Relaxed surfaces of HfGe7Se16 (P-4)

Miller indices refer to the conventional cell with roughly a = 8.2 Å, c = 9.8 Å. A slab's termination, or an adsorbate's site, needn't be the most stable one. Unless it was free, the lattice is the bulk crystal's, which may come from another functional.

A (111) slab (14 Ge, 2 Hf and 32 Se atoms), relaxed in r2SCAN+rVV10 with the first 20 atoms held:
48
Lattice="11.6733 0 0 5.8367 11.3251 0 0 0 25.1786" pbc="T T F"
Hf 5.837 5.309 10.677
Ge 11.673 5.309 10.677
Ge 14.592 10.932 10.653
Ge 8.755 11.011 10.7
Se 13.122 3.524 11.245
Se 16.073 9.169 11.239
Se 7.421 3.463 11.329
Se 10.222 9.272 11.364
Se 13.127 11.16 12.502
Se 10.266 5.623 12.556
Se 7.344 11.284 12.593
Se 4.327 5.561 12.677
Se 10.089 2.011 13.742
Se 4.388 1.966 13.835
Se 7.274 7.615 13.823
Se 13.125 7.774 13.856
Ge 2.976 0.163 14.448
Ge 8.698 0.212 14.367
Ge 11.721 5.948 14.4
Ge 5.789 5.889 14.498
Se 2.057 2.092 7.518
Se 6.883 3.284 8.831
Se 10.271 5.063 8.784
Se 7.356 11.255 8.751
Se 4.017 5.125 8.893
Se 13.182 10.538 8.862
Ge 11.367 8.811 9.185
Ge 2.912 3.102 9.43
Ge 9.123 3.198 9.494
Se 7.352 7.122 9.856
Se 10.359 1.339 10.038
Se 12.964 7.194 10.204
Ge 6.453 9.282 10.156
Se 4.39 1.551 10.43
Se 7.398 4.046 14.342
Se 13.261 4.161 14.733
Se 15.986 9.798 15.104
Se 10.014 9.615 15.191
Ge 14.959 7.682 15.29
Ge 6.044 2.418 15.49
Hf 11.606 2.588 15.673
Ge 8.212 8.102 16.007
Se 7.337 0.589 16.255
Se 1.463 0.665 16.3
Se 10.482 6.269 16.423
Se 4.6 5.544 16.552
Se 10.223 4.064 17.311
Se 5.639 3.547 17.501

A (111) slab (14 Ge, 2 Hf and 32 Se atoms), relaxed in r2SCAN+rVV10 with the first 25 atoms held:
48
Lattice="11.6733 0 0 5.8367 11.3251 0 0 0 25.1786" pbc="T T F"
Se 2.057 2.092 6.268
Se 10.271 5.063 7.534
Se 7.356 11.255 7.501
Se 6.883 3.284 7.581
Se 4.017 5.125 7.643
Se 13.182 10.538 7.612
Ge 11.367 8.811 7.935
Ge 2.912 3.102 8.18
Ge 9.123 3.198 8.244
Se 7.352 7.122 8.606
Se 10.359 1.339 8.788
Ge 6.453 9.282 8.906
Se 12.964 7.194 8.954
Se 4.39 1.551 9.18
Hf 5.837 5.309 9.427
Ge 11.673 5.309 9.427
Ge 14.592 10.932 9.403
Ge 8.755 11.011 9.45
Se 13.122 3.524 9.995
Se 16.073 9.169 9.989
Se 7.421 3.463 10.079
Se 10.222 9.272 10.114
Se 10.266 5.623 11.306
Se 13.127 11.16 11.252
Se 7.344 11.284 11.343
Se 4.412 5.742 11.496
Se 10.233 1.901 12.312
Se 4.401 1.882 12.716
Se 12.871 8.052 12.711
Se 7.447 7.544 12.78
Ge 8.852 0.106 13.011
Se 7.561 3.808 12.95
Ge 11.869 5.944 12.997
Ge 6.086 5.675 13.183
Ge 2.879 0.122 13.325
Se 13.412 4.198 13.405
Ge 14.979 7.548 13.681
Se 16.096 9.658 13.678
Se 9.991 9.656 14.112
Ge 6.184 2.253 14.233
Hf 11.641 2.657 14.267
Se 7.569 0.494 14.971
Ge 8.411 7.906 14.979
Se 1.346 0.72 15.108
Se 10.692 6.239 15.102
Se 4.804 5.392 15.198
Se 10.158 4.038 15.871
Se 5.942 3.535 16.188

A (111) slab with CO added as an adsorbate (1 C, 14 Ge, 2 Hf, 1 O and 32 Se atoms), relaxed in r2SCAN+rVV10 with the first 25 atoms held:
50
Lattice="11.6733 0 0 5.8367 11.3251 0 0 0 25.1786" pbc="T T F"
Se 2.057 2.092 6.268
Se 10.271 5.063 7.534
Se 7.356 11.255 7.501
Se 6.883 3.284 7.581
Se 4.017 5.125 7.643
Se 13.182 10.538 7.612
Ge 11.367 8.811 7.935
Ge 2.912 3.102 8.18
Ge 9.123 3.198 8.244
Se 7.352 7.122 8.606
Se 10.359 1.339 8.788
Ge 6.453 9.282 8.906
Se 12.964 7.194 8.954
Se 4.39 1.551 9.18
Hf 5.837 5.309 9.427
Ge 11.673 5.309 9.427
Ge 14.592 10.932 9.403
Ge 8.755 11.011 9.45
Se 13.122 3.524 9.995
Se 16.073 9.169 9.989
Se 7.421 3.463 10.079
Se 10.222 9.272 10.114
Se 10.266 5.623 11.306
Se 13.127 11.16 11.252
Se 7.344 11.284 11.343
Se 4.401 5.737 11.479
Se 10.233 1.928 12.314
Se 12.871 8.037 12.618
Se 4.402 1.889 12.705
Se 7.422 7.572 12.779
Ge 8.855 0.135 13.014
Se 7.555 3.839 12.96
Ge 11.887 5.946 12.974
Ge 6.056 5.699 13.166
Ge 2.879 0.132 13.325
Se 13.421 4.2 13.413
Se 16.149 9.713 13.615
Ge 14.879 7.677 13.907
Se 9.991 9.661 14.103
Ge 6.177 2.279 14.223
Hf 11.645 2.67 14.275
Se 7.58 0.535 14.979
Ge 8.409 7.913 14.969
Se 1.355 0.735 15.114
Se 10.706 6.261 15.075
Se 4.8 5.411 15.209
C 13.988 8.456 15.73
Se 10.192 4.07 15.891
Se 5.931 3.551 16.187
O 13.697 8.561 16.817
